Relaxed point defects in AsPO5 (P212121)

Each is one defect in a periodic cell, named by the atoms that it adds and removes. Nearby atoms may have rearranged, and its site needn't be the most stable one. Unless it was free, the lattice is the bulk crystal's, which may come from another functional.

P in place of one O atom (As16O79P17, charge +4, atomic moments summing to 0.9 μB), loosely relaxed in r2SCAN:
112
Lattice="0 8.1826 -8.4712 0 8.1826 8.4712 9.0967 8.1826 0" pbc="T T T"
O 3.038 12.007 -7.007
P 7.317 16.084 -6.659
O 8.391 17.165 -6.435
O 5.284 12.951 -6.345
O 7.767 14.644 -6.346
O 1.374 10.516 -6.213
P 6.379 11.911 -6.07
O 6.116 16.185 -5.676
O 1.571 8.069 -5.613
As 0.451 9.39 -5.128
O 4.292 10.878 -4.787
O 2.115 12.453 -4.699
O 8.625 19.034 -4.661
O 6.653 12.182 -4.578
O 8.685 16.374 -4.019
O 6.393 9.614 -3.851
O 4.218 8.342 -3.845
O 4.377 16.35 -3.835
O 1.616 9.671 -3.66
As 3.158 11.463 -3.683
O 6.546 17.707 -3.725
As 7.396 11.013 -3.394
As 7.433 19.432 -3.405
P 7.693 16.883 -2.967
O 3.924 12.755 -2.809
O 8.318 12.433 -2.731
O 8.415 20.73 -2.738
P 3.959 8.374 -2.344
P 4.001 16.652 -2.342
O 2.81 7.336 -2.157
O 6.054 11.512 -2.186
O 8.222 18.165 -2.239
O 6.161 19.666 -2.177
O 0.976 5.781 -2.105
P 1.532 9.764 -2.052
O 8.099 9.905 -2.11
O 5.586 14.112 -2.058
O 7.445 15.718 -2.08
O 1.503 11.448 -2.024
O 1.027 13.989 -2.038
O 2.971 15.588 -2.024
P 0.479 4.322 -1.871
O 3.251 9.742 -1.918
P 5.141 12.663 -1.818
P 0.473 12.614 -1.727
O 5.179 8.274 -1.475
O 5.237 16.587 -1.425
As 1.843 6.668 -0.783
As 6.276 6.904 -0.825
As 1.709 15.185 -0.756
As 6.205 15.2 -0.743
O 0.174 4.097 -0.368
O 2.806 5.348 -0.382
O 4.721 12.358 -0.376
O 7.232 13.799 -0.382
O 0.167 12.304 -0.275
O 2.651 13.768 -0.284
O 4.857 20.396 -0.333
O 7.268 21.917 -0.322
O 0.436 6.725 0.233
O 2.524 7.997 0.286
O 6.947 8.148 0.345
O 4.98 6.629 0.37
O 0.389 14.908 0.394
O 4.931 14.895 0.423
O 7.014 16.346 0.391
O 2.441 16.364 0.431
As 8.5 13.474 0.776
As 4.098 5.19 0.86
As 3.947 13.494 0.877
As 8.544 21.695 0.914
O 2.993 12.073 1.489
O 7.52 12.087 1.483
O 7.606 20.276 1.524
P 2.763 7.78 1.822
P 7.367 16.048 1.871
P 2.791 16.08 1.91
O 0.707 4.844 1.97
O 3.233 6.334 2.067
O 3.815 8.871 2.103
O 1.298 10.51 2.139
O 5.216 12.981 2.095
O 0.724 13.053 2.143
O 7.853 14.597 2.069
O 5.993 18.621 2.111
O 5.916 10.452 2.234
O 3.209 14.621 2.163
O 3.888 17.116 2.181
O 8.398 17.115 2.182
P 1.77 3.825 2.307
P 1.759 11.96 2.405
P 6.288 11.952 2.381
O 1.525 7.947 2.687
O 6.125 16.093 2.791
As 4.995 9.295 3.349
As 0.574 9.37 3.415
As 5.199 17.525 3.36
O 2.139 12.196 3.888
O 6.588 12.264 3.892
O 8.724 18.946 3.935
O 4.247 10.734 3.964
O 1.941 9.592 4.526
O 8.917 16.375 4.614
As 2.828 11.014 5.078
O 3.825 12.388 5.761
P 8.573 16.635 6.1
O 1.524 11.447 6.287
O 3.551 9.92 6.355
O 5.507 13.977 6.388
O 7.497 15.584 6.391
P 5.069 12.517 6.639
O 0.713 8.345 7.007

P in place of one O atom (As16O79P17, charge -2, atomic moments summing to 0.6 μB), loosely relaxed in r2SCAN:
112
Lattice="0 8.1826 -8.4712 0 8.1826 8.4712 9.0967 8.1826 0" pbc="T T T"
O 3.115 12.148 -6.773
P 7.332 16.164 -6.676
O 5.426 13.153 -6.355
O 8.324 17.301 -6.408
O 1.258 10.668 -6.333
O 7.844 14.748 -6.343
P 6.38 12.033 -5.969
P 1.788 12.085 -5.99
O 1.433 8.089 -5.881
As 0.507 9.477 -5.14
As 5.028 9.483 -5.104
O 4.132 10.85 -4.457
O 2.044 12.24 -4.467
O 6.564 12.235 -4.456
O 8.688 19.045 -4.525
O 8.782 16.427 -4.058
O 4.286 8.242 -3.97
O 1.854 9.634 -3.987
O 6.385 9.618 -3.965
O 6.43 17.83 -3.973
As 7.355 19.201 -3.362
As 2.768 10.994 -3.34
As 7.349 10.975 -3.32
O 3.706 12.353 -2.563
O 8.293 20.566 -2.578
P 4.074 8.392 -2.459
O 8.254 12.366 -2.487
P 4.015 16.59 -2.483
P 8.606 16.594 -2.524
O 3.105 7.203 -2.229
O 5.522 13.874 -2.158
O 8.062 18.006 -2.169
O 1.068 5.664 -2.13
O 3.497 9.78 -2.115
O 8.001 9.761 -2.07
O 5.999 11.342 -2.094
O 1.47 11.371 -2.096
O 0.99 13.915 -2.085
O 3.003 15.495 -2.137
O 7.625 15.474 -2.138
O 6.056 19.53 -2.12
O 0.86 8.352 -1.856
P 0.499 4.279 -1.755
P 0.489 12.495 -1.753
P 5.017 12.463 -1.774
O 5.336 16.411 -1.734
O 5.34 8.25 -1.633
As 1.958 6.825 -0.936
As 1.712 15.125 -0.863
As 6.236 15.067 -0.939
As 6.334 6.863 -0.842
O 2.787 5.431 -0.268
O 4.738 12.309 -0.266
O 2.621 13.741 -0.255
O 7.121 13.686 -0.296
O 0.248 4.139 -0.238
O 0.243 12.302 -0.242
O 4.842 20.395 -0.242
O 7.246 21.845 -0.205
O 2.947 8.107 0.146
O 4.854 14.914 0.185
O 6.794 16.323 0.209
O 5.033 6.654 0.269
O 7.035 8.15 0.293
O 0.371 14.931 0.282
O 2.477 16.37 0.269
P 0.296 7.402 0.364
As 4.119 5.278 0.908
As 3.993 13.578 0.873
As 8.499 13.578 0.87
As 8.598 21.721 0.929
P 2.999 7.898 1.68
O 7.63 12.212 1.658
O 3.129 12.268 1.683
O 7.698 20.329 1.726
P 2.74 16.205 1.782
P 7.059 16.212 1.754
O 1.284 10.805 2.024
O 7.873 17.412 2.007
O 3.567 6.5 2.091
O 3.87 9.097 2.107
O 5.844 10.681 2.144
O 5.35 13.222 2.11
O 3.291 14.804 2.101
O 7.598 14.814 2.126
O 3.647 17.374 2.14
O 0.816 5.011 2.164
O 0.83 13.297 2.158
O 5.75 18.857 2.153
O 1.667 7.841 2.328
P 1.796 12.13 2.463
P 6.32 12.107 2.47
O 6.065 8.097 2.642
O 5.744 16.243 2.562
As 0.486 9.444 3.33
As 5.083 9.481 3.366
O 4.197 10.873 3.979
O 2.084 12.3 3.979
O 6.602 12.286 3.981
O 8.684 19.062 4.08
O 4.295 8.233 4.479
O 1.94 9.662 4.514
O 8.824 16.239 4.638
As 2.806 11.007 5.108
O 3.759 12.366 5.911
P 8.566 16.538 6.068
O 3.595 9.831 6.372
O 1.489 11.349 6.388
O 5.585 13.858 6.402
O 7.592 15.401 6.452
P 5.062 12.445 6.712
O 0.754 8.318 6.934
